Relaxed structures from a DFT study of one HF molecule in fluorosilicate glass (SiOF) with 7% F (modelled as Si36F8O68)

They can include metastable forms, forms that only their symmetry keeps from distorting, and reference structures, such as a clean host or a free molecule. Many lattices were held, and may come from another functional. Learned potentials proposed many of the starting structures, and made any amorphous part.

A cell of the film with one added HF (9 F, 1 H, 68 O and 36 Si atoms), relaxed in r2SCAN+rVV10:
114
Lattice="12.0532 0.0236 -0.2607 0.0233 12.0602 -0.1696 -0.2632 -0.1715 11.6149" pbc="T T T"
O 5.688 3.695 -0.13
Si 4.111 11.25 -0.039
O 3.174 7.279 0.084
O 10.858 2.642 0.191
F 0.067 5.682 0.204
O 8.952 0.849 0.491
O 11.074 8.428 0.489
O 5.614 11.031 0.546
O 7.159 7.088 0.637
H 0.775 5.935 0.783
O 3.548 2.53 0.966
O 3.188 12.034 1.031
Si 4.701 3.665 1.132
Si 9.875 1.924 1.269
O 4.01 5.094 1.311
Si 3.353 6.54 1.5
Si 2.971 1.38 1.956
O 8.856 2.951 1.983
Si 10.676 8.373 2.045
O 1.826 6.423 2.058
Si 7.868 6.992 2.087
Si 6.115 11.218 2.061
O 9.119 8.001 2.212
F 7.484 10.459 2.242
O 1.419 1.594 2.292
O 8.384 5.484 2.302
O 10.832 1.235 2.357
O 5.556 3.265 2.463
O 6.307 0.715 2.596
O 4.248 7.333 2.584
O 10.993 9.831 2.674
O 11.573 7.233 2.775
Si 8.902 4.168 3.04
O 4.965 10.576 2.98
O 6.788 7.317 3.241
Si 0.224 1.292 3.333
O 3.873 1.44 3.325
Si 5.441 1.886 3.32
Si 0.941 6.559 3.422
O 10.421 4.339 3.536
Si 5.294 7.305 3.828
O 0.453 11.892 3.817
Si 11.514 10.686 3.941
O 0.825 5.059 3.997
O 7.992 3.831 4.338
Si 11.782 4.055 4.334
O 2.74 9.827 4.265
O 0.201 2.499 4.418
Si 4.338 10.052 4.354
O 1.688 7.468 4.522
O 5.034 8.635 4.71
O 10.24 11.315 4.704
O 6.06 2.107 4.795
O 5.048 6.049 4.831
O 8.626 1.358 5.022
Si 7.557 2.557 5.214
Si 1.722 8.948 5.184
O 0.281 9.662 5.168
O 4.621 11.128 5.511
F 7.464 9.984 5.592
Si 9.624 0.383 5.841
O 11.6 4.398 5.905
F 11.394 6.987 6.06
F 10.792 1.258 6.45
Si 4.798 5.856 6.421
F 7.531 2.928 6.748
O 3.695 4.672 6.67
O 2.206 8.844 6.718
O 8.876 11.738 6.891
Si 7.685 10.661 7.011
Si -0.143 5.669 7.08
O 4.211 7.192 7.097
Si 4.785 11.155 7.111
O 6.172 5.492 7.167
O 1.441 5.876 7.328
O 6.344 11.453 7.433
Si 3.428 8.453 7.703
O 3.811 0.26 7.85
Si 2.553 4.804 7.808
O 4.429 9.724 7.777
O 8.071 9.496 8.054
O 1.761 3.446 8.158
O 8.542 5.469 8.195
O 11.176 5.542 8.224
Si 6.974 5.304 8.551
F 3.291 5.297 9.129
Si 9.854 5.507 9.136
O 6.64 3.865 9.196
O 2.93 8.11 9.199
Si 3.618 0.934 9.302
O 4.524 2.272 9.37
O 11.763 2.491 9.369
Si 1.286 2.709 9.523
O 2.068 1.305 9.578
O 6.623 6.433 9.648
Si 8.441 9.747 9.62
O 9.327 1.569 9.71
O 10.004 9.437 9.892
O 8.088 11.293 9.884
O 9.827 4.17 10.018
Si 5.867 2.8 10.109
O 9.837 6.823 10.073
Si 10.399 2.683 10.209
F 0.111 8.013 10.18
O 4.062 -0.143 10.401
O 6.798 1.519 10.427
Si 10.703 8.113 10.517
Si 8.205 0.745 10.554
O 7.585 8.768 10.556
F 1.716 3.64 10.732
Si 3.487 8.242 10.71
Si 6.566 7.548 10.802
O 5.087 8.158 10.758
O 3.085 9.697 11.285

A cell of the film with one added HF (9 F, 1 H, 68 O and 36 Si atoms), relaxed in r2SCAN+rVV10:
114
Lattice="11.7977 -0.0413 0.3888 -0.0411 11.6705 -0.2597 0.3926 -0.262 12.277" pbc="T T T"
Si 7.217 6.9 0.23
O 0.194 0.345 0.256
Si 2.575 4.026 0.332
O 3.946 4.926 0.36
Si 5.7 9.411 0.382
O 2.961 2.495 0.746
O 9.687 4.185 0.893
O 6.224 7.978 0.88
Si 2.698 9.132 1.042
O 4.222 9.604 0.962
O 6.673 10.56 0.954
Si 6.503 0.482 1.152
O 9.563 0.935 1.202
O 4.919 0.776 1.295
O 1.833 10.474 1.281
Si 0.386 11.146 1.328
O 1.477 4.56 1.381
O 8.141 6.302 1.391
Si 3.975 1.933 1.862
Si 8.66 4.887 1.926
O 11.026 9.99 1.912
F 10.584 7.468 1.979
O 7.328 3.961 2.065
O 2.473 8.037 2.196
O 7.308 1.136 2.401
O 4.879 3.139 2.423
Si 8.906 1.127 2.647
F 0.362 0.47 2.825
Si 10.742 8.744 2.903
Si 6.05 4.029 3.037
Si 1.205 4.601 2.983
F 5.561 5.53 3.123
O 3.134 1.384 3.159
O 9.431 2.414 3.415
O 9.352 5.007 3.387
O 1.134 6.128 3.447
H 2.891 11.437 3.418
Si 1.58 7.676 3.482
O 0.221 8.569 3.474
F 9.289 -0.088 3.581
O 2.405 3.841 3.77
O 11.642 3.793 3.763
O 9.418 8.917 3.79
F 2.825 10.622 3.901
Si 10.069 3.728 4.093
Si 2.766 2.4 4.405
O 6.388 3.514 4.531
O 2.404 7.939 4.831
O 7.641 10.394 5.097
O 6.252 0.989 5.25
O 1.528 1.81 5.207
Si 8.802 9.285 5.232
O 4.062 2.517 5.36
Si 5.666 2.469 5.525
O 9.775 3.669 5.67
F 8.152 7.973 5.831
F 5.166 10.448 5.79
Si 6.501 11.283 5.791
O 0.24 11.381 5.839
O 9.936 9.772 6.266
Si 2.039 8.258 6.359
O 0.511 8.787 6.445
Si 0.735 1.213 6.467
O 3.041 9.367 6.948
Si 11.376 10.052 6.941
F 5.976 2.9 7.012
Si 9.892 2.943 7.11
O 11.268 2.11 7.18
O 2.189 6.89 7.207
O 8.666 1.92 7.371
O 6.919 -0.025 7.568
O 1.689 1.228 7.756
O 9.852 4.08 8.244
Si 3.722 9.887 8.305
Si 7.916 0.92 8.405
Si 1.689 6.022 8.463
O 5.235 9.331 8.511
O 11.2 10.4 8.514
O 3.774 -0.175 8.593
O 2.559 4.662 8.551
O 11.932 5.638 8.659
Si 2.755 1.021 8.925
O 8.988 -0.009 9.159
O 3.605 2.356 9.181
Si 10.484 5.203 9.206
O 9.527 6.506 9.186
O 7.105 7.611 9.285
O 7.074 1.707 9.537
Si 9.949 10.572 9.521
O 2.832 9.332 9.559
Si 3.347 3.859 9.703
Si 5.763 8.397 9.725
O 9.238 9.133 9.665
O 1.923 6.844 9.842
Si 8.63 7.657 9.867
O 4.772 4.56 10.062
F 1.944 0.661 10.238
O 4.515 7.432 10.168
Si 2.969 7.94 10.387
O 10.672 4.556 10.685
O 10.466 11.143 10.935
O 6.113 9.291 11.039
Si 7.324 2.097 11.08
O 2.446 3.797 11.074
O 8.7 2.928 11.16
Si 5.507 4.492 11.512
O 8.589 7.357 11.453
O 11.143 2.058 11.611
O 6.113 2.994 11.648
Si 10.171 3.365 11.651
O 6.708 5.538 11.72
O 2.635 8.175 11.934
O 7.414 0.776 12.005
Si 11.011 0.57 12.256

A cell of the film with one added HF (9 F, 1 H, 68 O and 36 Si atoms), relaxed in r2SCAN+rVV10:
114
Lattice="11.7977 -0.0413 0.3888 -0.0411 11.6705 -0.2597 0.3926 -0.262 12.277" pbc="T T T"
Si 7.187 6.904 0.233
O 0.221 0.364 0.263
Si 2.566 3.998 0.323
O 3.928 4.911 0.352
Si 5.704 9.436 0.369
O 2.965 2.468 0.711
O 9.679 4.204 0.886
O 6.201 7.994 0.876
O 4.219 9.635 0.936
O 6.69 10.571 0.949
Si 2.699 9.157 1.04
Si 6.522 0.495 1.135
O 4.938 0.781 1.244
O 9.592 0.923 1.236
O 1.476 4.517 1.391
O 8.124 6.313 1.393
O 1.834 10.482 1.367
Si 0.408 11.202 1.358
Si 3.973 1.908 1.84
F 10.534 7.588 1.844
Si 8.648 4.894 1.922
O 11.027 10.065 1.961
O 7.322 3.966 2.059
O 2.509 8.056 2.201
O 7.313 1.149 2.393
O 4.878 3.129 2.385
Si 8.906 1.138 2.664
F 0.361 0.547 2.834
Si 10.734 8.785 2.89
Si 6.032 4.02 3.017
Si 1.231 4.56 2.999
O 3.147 1.353 3.12
F 5.537 5.521 3.105
O 9.427 2.435 3.419
O 9.355 5.027 3.375
O 0.21 8.498 3.42
O 1.213 6.096 3.45
Si 1.6 7.652 3.463
F 9.26 -0.065 3.628
O 2.408 3.785 3.792
O 11.639 3.81 3.787
O 9.42 8.907 3.792
Si 10.064 3.749 4.098
Si 2.786 2.32 4.379
O 6.374 3.511 4.511
O 2.39 8.004 4.814
O 7.615 10.331 5.107
O 6.327 0.99 5.247
O 1.559 1.738 5.206
Si 8.801 9.252 5.243
O 4.082 2.441 5.342
Si 5.682 2.45 5.509
O 9.756 3.7 5.674
F 8.186 7.916 5.823
F 5.146 10.504 5.788
Si 6.521 11.28 5.796
O 0.234 11.355 5.856
O 9.924 9.758 6.277
Si 2.026 8.257 6.36
O 0.493 8.765 6.448
Si 0.733 1.196 6.465
O 3.024 9.375 6.942
F 5.979 2.896 6.995
Si 11.361 10.033 6.965
O 11.271 2.113 7.13
Si 9.9 2.958 7.105
O 2.2 6.881 7.187
O 8.677 1.932 7.373
O 6.96 -0.044 7.57
O 1.656 1.219 7.777
O 9.886 4.083 8.25
Si 3.711 9.889 8.302
Si 7.942 0.922 8.407
O 2.539 4.646 8.535
Si 1.696 6.025 8.457
O 5.223 9.325 8.504
O 11.198 10.372 8.537
O 3.766 -0.174 8.582
O 11.932 5.679 8.66
Si 2.744 1.017 8.929
O 9.026 0.017 9.17
O 3.593 2.353 9.177
Si 10.493 5.223 9.213
O 9.508 6.505 9.19
O 7.096 7.611 9.294
O 7.082 1.704 9.528
Si 9.952 10.569 9.547
O 2.82 9.336 9.553
Si 3.329 3.857 9.696
Si 5.764 8.413 9.732
O 9.195 9.154 9.667
O 1.972 6.826 9.834
Si 8.625 7.664 9.877
O 4.75 4.564 10.056
O 4.519 7.466 10.214
F 1.953 0.65 10.25
Si 2.961 7.956 10.398
O 10.692 4.568 10.689
O 6.132 9.327 11.029
O 10.473 11.141 10.959
Si 7.335 2.109 11.067
O 8.701 2.958 11.139
O 2.426 3.792 11.067
F 11.355 7.905 11.444
Si 5.49 4.488 11.505
O 8.566 7.359 11.463
O 11.133 2.061 11.626
O 6.114 2.996 11.628
Si 10.173 3.376 11.646
O 6.683 5.54 11.729
O 2.605 8.214 11.94
O 7.458 0.793 11.998
Si 11.023 0.571 12.273
H 11.069 7.625 12.293

A cell of the film with one added HF (9 F, 1 H, 68 O and 36 Si atoms), relaxed in r2SCAN+rVV10:
114
Lattice="11.7977 -0.0413 0.3888 -0.0411 11.6705 -0.2597 0.3926 -0.262 12.277" pbc="T T T"
Si 7.211 6.908 0.231
O 0.21 0.354 0.27
Si 2.562 4.028 0.342
O 3.93 4.936 0.369
Si 5.716 9.439 0.368
O 2.966 2.492 0.705
O 9.67 4.202 0.854
O 6.232 8.006 0.873
O 4.227 9.63 0.919
Si 2.706 9.159 1.047
O 6.686 10.583 0.953
Si 6.511 0.507 1.144
O 9.555 0.839 1.211
O 4.927 0.788 1.258
O 1.478 4.535 1.418
O 8.132 6.315 1.396
O 1.843 10.489 1.353
Si 0.394 11.166 1.351
Si 3.963 1.925 1.838
Si 8.654 4.888 1.906
O 11.036 9.997 1.907
O 7.321 3.964 2.029
F 10.6 7.465 1.957
O 2.529 8.078 2.224
O 7.31 1.162 2.397
O 4.874 3.141 2.387
Si 8.909 1.124 2.644
F 0.319 0.483 2.847
Si 10.764 8.739 2.881
Si 6.047 4.016 3.008
Si 1.236 4.598 3.028
O 3.124 1.382 3.114
F 5.567 5.52 3.126
O 9.497 2.433 3.317
O 9.34 5.005 3.369
O 0.243 8.566 3.449
O 1.228 6.135 3.467
Si 1.611 7.689 3.488
F 9.242 -0.056 3.646
O 2.425 3.826 3.812
O 11.651 3.845 3.834
O 9.437 8.918 3.768
Si 10.069 3.734 4.083
Si 2.794 2.352 4.379
O 6.407 3.488 4.493
O 2.41 8.037 4.837
O 7.591 10.283 5.115
O 6.335 0.967 5.235
O 1.565 1.778 5.209
Si 8.835 9.277 5.212
O 4.102 2.443 5.329
Si 5.702 2.435 5.491
O 9.681 3.575 5.631
F 8.286 7.893 5.814
F 5.124 10.491 5.764
Si 6.504 11.257 5.789
O 0.284 11.361 5.832
F 10.474 6.357 5.893
H 9.583 6.656 5.924
O 9.939 9.802 6.249
Si 2.027 8.278 6.378
Si 0.75 1.206 6.457
O 0.495 8.785 6.475
Si 11.379 10.06 6.944
F 6.008 2.879 6.977
O 3.013 9.401 6.976
O 11.264 2.087 7.13
Si 9.881 2.908 7.085
O 2.203 6.9 7.199
O 8.676 1.878 7.409
O 6.929 -0.069 7.566
O 1.671 1.239 7.771
O 9.875 4.072 8.19
Si 3.71 9.916 8.327
Si 7.9 0.888 8.427
Si 1.685 6.047 8.462
O 5.221 9.342 8.511
O 11.181 10.436 8.503
O 3.771 -0.147 8.609
O 2.544 4.682 8.558
O 11.929 5.677 8.664
Si 2.74 1.042 8.94
O 8.944 -0.04 9.22
O 3.581 2.38 9.201
Si 10.485 5.191 9.169
O 9.488 6.467 9.162
O 7.095 7.62 9.273
O 7.034 1.686 9.531
Si 9.945 10.554 9.535
O 9.267 9.096 9.646
O 2.831 9.368 9.591
Si 3.324 3.885 9.719
Si 5.764 8.419 9.729
O 1.928 6.878 9.835
Si 8.624 7.636 9.855
O 4.749 4.586 10.073
F 1.929 0.672 10.249
O 4.514 7.471 10.205
Si 2.962 7.97 10.408
O 10.683 4.523 10.64
O 10.493 11.097 10.944
O 6.15 9.321 11.025
Si 7.308 2.108 11.063
O 8.681 2.948 11.11
O 2.419 3.833 11.088
O 8.586 7.342 11.441
Si 5.49 4.504 11.52
O 11.098 2.028 11.621
O 6.1 3.007 11.634
Si 10.154 3.356 11.622
O 6.689 5.551 11.733
O 7.436 0.8 12.001
O 2.603 8.201 11.953
Si 11.009 0.537 12.267

A cell of the film with one added HF (9 F, 1 H, 68 O and 36 Si atoms), relaxed in r2SCAN+rVV10:
114
Lattice="11.7977 -0.0413 0.3888 -0.0411 11.6705 -0.2597 0.3926 -0.262 12.277" pbc="T T T"
O 0.257 0.276 0.215
Si 7.225 6.909 0.228
Si 2.598 4.026 0.338
O 3.961 4.939 0.355
Si 5.703 9.415 0.415
O 3 2.489 0.7
O 9.669 4.149 0.882
O 6.238 7.978 0.899
O 4.236 9.581 1.029
O 6.692 10.556 0.977
Si 2.698 9.162 1.064
Si 6.537 0.481 1.17
O 9.646 0.861 1.245
O 4.972 0.793 1.34
O 1.508 4.538 1.407
O 8.159 6.289 1.37
Si 0.389 11.151 1.357
O 1.827 10.468 1.452
Si 3.981 1.929 1.855
Si 8.66 4.873 1.919
O 11.018 10.002 1.922
F 10.587 7.475 1.953
O 7.321 3.965 2.082
O 2.464 8.021 2.183
O 7.367 1.125 2.406
O 4.862 3.166 2.409
Si 8.958 1.103 2.67
F 0.281 0.543 2.786
Si 10.735 8.74 2.892
Si 6.031 4.042 3.039
Si 1.229 4.587 3.009
O 3.106 1.4 3.113
F 5.562 5.55 3.126
O 9.468 2.415 3.401
O 9.371 5.006 3.369
O 1.14 6.118 3.462
Si 1.571 7.664 3.47
O 0.212 8.558 3.466
F 9.315 -0.082 3.651
O 2.422 3.85 3.818
O 11.657 3.795 3.79
O 9.41 8.9 3.78
Si 10.08 3.731 4.091
Si 2.765 2.365 4.374
O 6.352 3.526 4.536
O 2.391 7.977 4.816
O 7.627 10.356 5.099
O 6.302 0.997 5.24
O 1.501 1.8 5.161
Si 8.809 9.271 5.228
O 4.051 2.439 5.355
Si 5.654 2.453 5.517
O 9.745 3.673 5.662
F 5.147 10.485 5.748
F 8.193 7.952 5.847
O 0.293 11.349 5.824
Si 6.509 11.282 5.777
O 9.948 9.786 6.243
Si 0.717 1.21 6.42
Si 2.038 8.257 6.359
O 0.506 8.773 6.463
O 3.057 9.374 6.906
Si 11.383 10.047 6.935
F 5.942 2.881 7.011
O 11.215 2.054 7.123
Si 9.866 2.934 7.095
O 2.197 6.9 7.222
O 8.629 1.933 7.384
O 6.917 -0.045 7.561
O 1.666 1.296 7.713
O 9.883 4.066 8.234
Si 3.694 9.899 8.286
Si 7.897 0.911 8.409
O 3.72 -0.161 8.55
Si 1.679 6.043 8.484
O 5.209 9.37 8.542
O 11.198 10.425 8.498
O 2.547 4.681 8.567
O 11.92 5.674 8.673
Si 2.736 1.059 8.863
O 8.979 -0.01 9.162
O 3.587 2.372 9.182
Si 10.48 5.194 9.211
O 9.487 6.472 9.2
O 7.08 7.639 9.296
O 7.043 1.677 9.546
O 2.752 9.321 9.486
Si 9.946 10.569 9.511
O 9.251 9.119 9.63
Si 3.344 3.879 9.713
Si 5.744 8.431 9.753
O 1.908 6.853 9.873
Si 8.613 7.657 9.863
O 4.778 4.561 10.061
F 1.875 0.691 10.168
O 4.482 7.48 10.191
Si 2.933 7.984 10.391
O 10.691 4.526 10.68
O 10.476 11.121 10.929
Si 7.331 2.082 11.08
O 8.723 2.894 11.114
O 2.447 3.814 11.085
O 6.112 9.3 11.073
H 2.802 -0.104 11.419
F 3.585 11.193 11.426
Si 5.523 4.497 11.51
O 8.587 7.384 11.453
O 11.158 2.026 11.634
Si 10.18 3.333 11.642
O 6.142 3.006 11.65
O 6.716 5.554 11.706
O 2.599 8.286 11.929
O 7.449 0.775 12.021
Si 11.046 0.527 12.26

A cell of the film with one added HF (9 F, 1 H, 68 O and 36 Si atoms), relaxed in r2SCAN+rVV10:
114
Lattice="11.7977 -0.0413 0.3888 -0.0411 11.6705 -0.2597 0.3926 -0.262 12.277" pbc="T T T"
O 0.215 0.317 0.248
Si 7.223 6.914 0.235
Si 2.588 4.018 0.334
O 3.954 4.93 0.36
Si 5.713 9.432 0.374
O 2.983 2.484 0.706
O 9.677 4.197 0.863
O 6.231 7.998 0.877
O 6.705 10.574 0.925
O 4.241 9.637 0.967
Si 6.525 0.498 1.128
Si 2.715 9.181 1.082
O 4.941 0.779 1.237
O 9.576 0.854 1.213
O 1.493 4.544 1.382
O 8.15 6.316 1.393
O 1.853 10.51 1.388
Si 0.396 11.171 1.358
Si 3.98 1.912 1.837
Si 8.665 4.893 1.918
O 11.049 9.998 1.937
O 7.331 3.972 2.048
F 10.603 7.476 1.963
O 2.522 8.091 2.248
O 7.315 1.14 2.391
O 4.896 3.126 2.378
Si 8.911 1.11 2.645
F 0.306 0.524 2.822
Si 10.756 8.739 2.904
Si 6.045 4.022 3.011
Si 1.229 4.58 2.991
O 3.148 1.365 3.115
F 5.549 5.523 3.1
O 9.452 2.42 3.35
O 9.362 5.005 3.374
O 1.192 6.122 3.418
Si 1.596 7.666 3.494
O 0.229 8.549 3.482
F 9.264 -0.079 3.625
O 11.647 3.788 3.723
O 2.425 3.809 3.76
O 9.425 8.906 3.784
Si 10.083 3.716 4.067
Si 2.779 2.348 4.362
O 6.38 3.51 4.506
O 2.392 7.972 4.858
O 7.614 10.337 5.101
O 6.305 0.987 5.23
O 1.537 1.765 5.168
Si 8.812 9.27 5.228
O 4.071 2.458 5.334
Si 5.672 2.452 5.497
O 9.74 3.603 5.632
F 8.215 7.942 5.848
F 5.138 10.487 5.763
O 0.332 11.313 5.822
Si 6.505 11.278 5.778
F 0.542 4.727 5.885
O 9.943 9.803 6.243
Si 0.757 1.176 6.43
Si 2.024 8.276 6.39
O 0.474 8.739 6.482
H 0.295 5.162 6.693
Si 11.381 10.041 6.937
F 5.974 2.89 6.985
O 2.994 9.428 6.956
O 11.234 1.994 7.133
Si 9.909 2.902 7.074
O 2.231 6.94 7.276
O 8.657 1.931 7.403
O 6.922 -0.039 7.557
O 1.7 1.237 7.729
O 9.954 4.072 8.184
Si 3.703 9.909 8.317
Si 7.903 0.912 8.41
Si 1.717 6.072 8.523
O 5.207 9.315 8.504
O 11.19 10.428 8.496
O 3.78 -0.156 8.618
O 2.559 4.704 8.588
O 11.944 5.69 8.639
Si 2.752 1.045 8.913
O 8.96 -0.025 9.179
O 3.602 2.381 9.162
Si 10.493 5.187 9.203
O 9.505 6.463 9.195
O 7.089 7.607 9.289
O 7.048 1.697 9.532
Si 9.943 10.562 9.513
O 9.256 9.104 9.625
O 2.815 9.351 9.572
Si 3.358 3.873 9.714
Si 5.748 8.399 9.728
O 1.892 6.881 9.909
Si 8.621 7.644 9.86
O 4.786 4.569 10.065
F 1.925 0.7 10.219
O 4.491 7.452 10.199
Si 2.954 7.981 10.431
O 10.731 4.521 10.659
O 10.476 11.108 10.929
O 6.109 9.304 11.029
Si 7.338 2.111 11.062
O 8.714 2.953 11.094
O 2.453 3.808 11.077
O 8.593 7.367 11.449
Si 5.519 4.501 11.518
O 11.125 2.026 11.627
O 6.137 3.009 11.646
Si 10.18 3.35 11.636
O 6.713 5.555 11.724
O 7.468 0.801 11.996
O 2.621 8.244 11.974
Si 11.018 0.529 12.261

A cell of the film with one added HF (9 F, 1 H, 68 O and 36 Si atoms), relaxed in r2SCAN+rVV10:
114
Lattice="11.7977 -0.0413 0.3888 -0.0411 11.6705 -0.2597 0.3926 -0.262 12.277" pbc="T T T"
O 0.195 0.297 0.236
Si 7.219 6.911 0.234
Si 2.576 4.047 0.354
O 3.959 4.932 0.38
Si 5.707 9.428 0.392
O 2.944 2.507 0.731
O 9.641 4.163 0.909
O 6.217 7.986 0.88
O 4.211 9.609 0.934
Si 2.69 9.137 1.048
O 6.669 10.569 0.996
Si 6.499 0.492 1.145
O 4.914 0.781 1.225
O 9.577 0.896 1.234
Si 0.37 11.139 1.338
O 1.478 4.606 1.389
O 8.145 6.318 1.397
O 1.817 10.457 1.359
Si 3.956 1.908 1.838
Si 8.638 4.897 1.945
O 11.01 9.978 1.92
F 10.571 7.454 1.969
O 7.295 3.995 2.092
O 2.503 8.04 2.21
O 7.298 1.168 2.386
O 4.88 3.108 2.393
Si 8.893 1.131 2.661
F 0.296 0.483 2.811
Si 10.73 8.725 2.898
Si 1.222 4.586 2.999
O 3.134 1.329 3.107
Si 6.008 4.012 3.051
F 5.487 5.502 3.17
O 9.428 2.421 3.414
O 9.341 5.018 3.398
O 1.219 6.11 3.511
Si 1.593 7.671 3.481
O 0.218 8.534 3.457
F 9.228 -0.082 3.617
O 2.43 3.777 3.703
O 11.632 3.813 3.736
O 9.418 8.899 3.803
Si 10.068 3.737 4.095
Si 2.748 2.321 4.341
O 6.342 3.475 4.539
O 2.396 8.051 4.824
O 1.481 1.757 5.118
O 7.613 10.328 5.123
O 6.237 0.939 5.223
O 4.019 2.432 5.339
Si 8.825 9.277 5.252
Si 5.62 2.408 5.509
O 9.759 3.671 5.67
F 5.133 10.418 5.791
Si 6.48 11.248 5.789
F 0.984 4.558 5.946
F 8.25 7.954 5.902
O 0.386 11.311 5.87
H 1.467 5.363 6.065
O 9.969 9.836 6.24
Si 0.737 1.204 6.417
Si 2.007 8.227 6.371
O 0.482 8.744 6.504
F 5.911 2.822 7.006
Si 11.397 10.052 6.962
O 11.181 1.969 7.094
Si 9.884 2.917 7.093
O 2.093 6.745 7.055
O 3.03 9.238 7.072
O 8.615 1.95 7.386
O 6.896 -0.033 7.557
O 1.681 1.372 7.705
O 9.941 4.032 8.249
Si 3.73 9.945 8.337
Si 7.886 0.918 8.399
O 3.724 -0.126 8.463
Si 1.668 6.053 8.474
O 5.255 9.418 8.534
O 11.198 10.434 8.52
O 2.559 4.72 8.608
O 11.905 5.717 8.775
Si 2.731 1.077 8.867
O 8.957 -0.027 9.142
O 3.594 2.387 9.199
Si 10.466 5.184 9.237
O 9.453 6.445 9.188
O 7.093 7.645 9.277
O 7.036 1.683 9.54
Si 9.931 10.573 9.516
O 9.266 9.107 9.634
Si 3.35 3.887 9.734
O 1.947 7.032 9.719
Si 5.779 8.461 9.736
O 2.903 9.498 9.673
Si 8.619 7.649 9.859
O 4.781 4.574 10.085
F 1.911 0.658 10.157
O 4.52 7.509 10.181
Si 2.987 8.048 10.399
O 10.649 4.545 10.718
O 10.428 11.141 10.937
Si 7.317 2.079 11.076
O 8.696 2.904 11.134
O 2.442 3.843 11.096
O 6.154 9.335 11.053
Si 5.519 4.489 11.534
O 8.579 7.376 11.451
O 11.131 2.044 11.644
O 6.12 2.988 11.658
Si 10.15 3.344 11.671
O 6.72 5.536 11.732
O 2.598 8.181 11.947
O 7.436 0.757 11.995
Si 11.002 0.547 12.268

A cell of the film with one added HF (9 F, 1 H, 68 O and 36 Si atoms), relaxed in r2SCAN+rVV10:
114
Lattice="11.9523 0.2526 0.0195 0.2552 12.1574 0.1109 0.0205 0.1107 12.0461" pbc="T T T"
O 4.266 2.709 0.034
Si 3.601 1.251 0.174
O 8.878 10.146 0.191
F 4.391 6.935 0.375
O 1.072 8.8 0.661
Si 7.439 10.051 0.938
O 9.379 1.036 1.002
O 7.915 6.266 0.952
O 10.569 8.284 1.14
O 3.851 10.45 1.115
O 3.472 0.804 1.733
O 7.424 8.677 1.773
Si 11.929 8.832 1.856
O 7.221 11.258 1.99
Si 7.595 7.155 2.264
Si 3.408 11.445 2.33
O 11.528 10.264 2.501
Si 9.773 1.084 2.562
O 11.334 0.715 2.743
O 1.857 11.257 2.706
O 6.193 6.705 2.938
O 0.628 7.623 2.953
F 3.644 4.372 3.073
O 9.495 2.547 3.176
Si 0.342 11.227 3.231
O 8.773 7.032 3.36
Si 7.684 11.509 3.516
O 9.155 12.16 3.511
O 4.248 11.085 3.651
O 4.411 8.48 3.98
F 6.405 0.364 4.052
Si 5.439 7.249 4.262
O 11.092 6.297 4.396
O 7.691 10.139 4.365
Si 0.252 7.202 4.473
Si 9.106 3.115 4.633
Si 4.024 4.531 4.595
O 9.072 4.709 4.556
Si 9.49 6.251 4.574
Si 4.23 9.906 4.743
O 12.158 11.26 4.845
O 4.626 6.005 4.872
O 7.623 2.63 5.046
O 5.104 3.396 4.958
O 1.52 6.656 5.296
O 6.57 7.87 5.264
O 11.577 8.725 5.257
O 2.707 4.349 5.504
Si 6.896 9.429 5.597
O 2.867 9.906 5.596
O 10.142 2.575 5.741
O 5.459 10.159 5.768
Si 6.413 3.277 5.874
Si 11.677 10.176 5.946
O 9.122 6.944 5.983
F 6.838 4.742 6.334
Si 1.894 5.472 6.335
O 10.219 10.533 6.537
O 0.08 0.995 6.907
O 7.743 9.617 6.934
O 0.601 4.8 7.005
O 0.797 9.919 7.148
Si 2.387 10.231 7.101
Si 10.644 2.054 7.177
O 6.13 2.425 7.2
F 2.858 6.061 7.44
O 2.593 11.801 7.453
Si 9.251 6.955 7.588
Si 9.191 9.867 7.601
F 2.285 2.194 7.661
Si 1.417 0.881 7.803
O 9.543 1.107 7.879
O 10.242 5.809 8.092
O 9.729 8.421 8.083
O 3.227 9.325 8.143
O 10.951 3.305 8.156
Si 11.496 4.823 8.216
F 7.818 6.693 8.204
F 0.529 7.286 8.321
Si 6.559 2.307 8.741
O 9.009 10.879 8.838
Si 8.701 0.307 9.013
O 7.156 0.819 8.998
H 0.854 7.861 9.003
O 7.752 3.359 9.143
O 0.947 0.734 9.326
F 0.233 4.739 9.604
O 5.274 2.68 9.658
Si 3.286 8.931 9.704
O 4.04 7.524 9.924
O 1.699 8.854 10.157
O 9.329 0.533 10.477
Si 8.127 3.868 10.647
O 8.548 5.415 10.634
O 4.008 10.083 10.563
O 4.701 5.08 10.737
Si 0.88 0.596 10.922
O 6.486 7.064 10.892
O 11.151 9.604 10.94
Si 5.237 3.576 11.02
Si 4.923 6.662 10.968
O 9.016 7.919 11.102
O 9.364 3.046 11.25
Si 0.773 9.598 11.278
Si 7.985 6.708 11.405
O 1.121 11.166 11.366
O 4.539 0.248 11.452
O 11.51 1.549 11.523
O 2.142 1.335 11.577
Si 9.902 1.563 11.573
O 6.777 3.671 11.553
Si 9.908 9.043 11.841
Si 4.743 10.799 11.804
O 6.241 10.208 11.926
